Relaxed structures from a DFT study of the aqueous cleavage of the Si-C bond of SiF3-CH3 (a cluster model of a low-k organosilicate) by HF; 1 further explicit water

They can include metastable forms and fragments. Learned potentials proposed many of the starting structures.

The reactants' complex (1 C, 4 F, 6 H, 1 O and 1 Si atoms, singlet), relaxed in B3LYP-D4 in a continuum of water:
13
pbc="F F F"
F -1.579 0.688 -0.587
Si -0.965 -0.787 -0.629
F -0.919 -1.311 0.88
F -2.118 -1.668 -1.314
C 0.604 -0.935 -1.533
F -1.047 1.662 2.724
O 0.814 1.133 1.171
H 0.923 -1.989 -1.546
H 0.465 -0.598 -2.573
H 1.387 -0.328 -1.059
H -0.3 1.461 2.115
H 1.157 1.924 0.724
H 1.58 0.748 1.627

The products' complex (1 C, 4 F, 6 H, 1 O and 1 Si atoms, singlet), relaxed in B3LYP-D4 in a continuum of water:
13
pbc="F F F"
F 1.174 -1.605 -2.379
Si 0.032 -1.296 -1.248
F -0.942 -2.48 -1.727
F 1.034 -1.461 -0.006
C 0.734 1.791 1.266
F -0.296 0.188 -1.765
O -1.304 -1.03 0.134
H 0.672 0.88 1.88
H -0.222 1.946 0.744
H 1.54 1.679 0.526
H 0.942 2.655 1.914
H -1.129 -0.338 0.799
H -2.235 -0.93 -0.139

An intermediate (1 C, 4 F, 6 H, 1 O and 1 Si atoms, singlet), relaxed in B3LYP-D4 in a continuum of water:
13
pbc="F F F"
F 0.918 1.312 0.69
Si -0.458 0.87 -0.077
F -1.584 0.194 0.898
F -1.122 2.402 0.148
C -0.587 0.813 -1.925
F 0.298 -0.822 -0.126
O 1.133 -2.034 1.777
H -1.074 1.707 -2.337
H -1.152 -0.08 -2.237
H 0.421 0.724 -2.363
H 1.961 -1.621 2.093
H 0.757 -1.477 0.946
H 0.49 -1.988 2.512
